Relaxed crystal structures

Ag2SbTe3 (Immm), relaxed in r2SCAN+rVV10:
{"group": "Immm", "cell": {"a": 4.224, "b": 5.944, "c": 12.628}, "sites": [["Ag", "4i", 0, 0, 0.3387], ["Sb", "2a", 0, 0, 0], ["Te", "2d", 0.5, 0, 0.5], ["Te", "4j", 0.5, 0, 0.1728]]}

SnSb2Te4 (R-3m), relaxed in r2SCAN+rVV10:
{"group": "R-3m", "cell": {"a": 4.321, "c": 42.715}, "sites": [["Sn", "3a", 0, 0, 0], ["Sb", "6c", 0, 0, 0.2427], ["Te", "6c", 0, 0, 0.1297], ["Te", "6c", 0, 0, 0.3776]]}

Bi2SnTe4 (R-3m), relaxed in r2SCAN+rVV10:
{"group": "R-3m", "cell": {"a": 4.402, "c": 43.254}, "sites": [["Sn", "3a", 0, 0, 0], ["Bi", "6c", 0, 0, 0.2429], ["Te", "6c", 0, 0, 0.1298], ["Te", "6c", 0, 0, 0.3763]]}
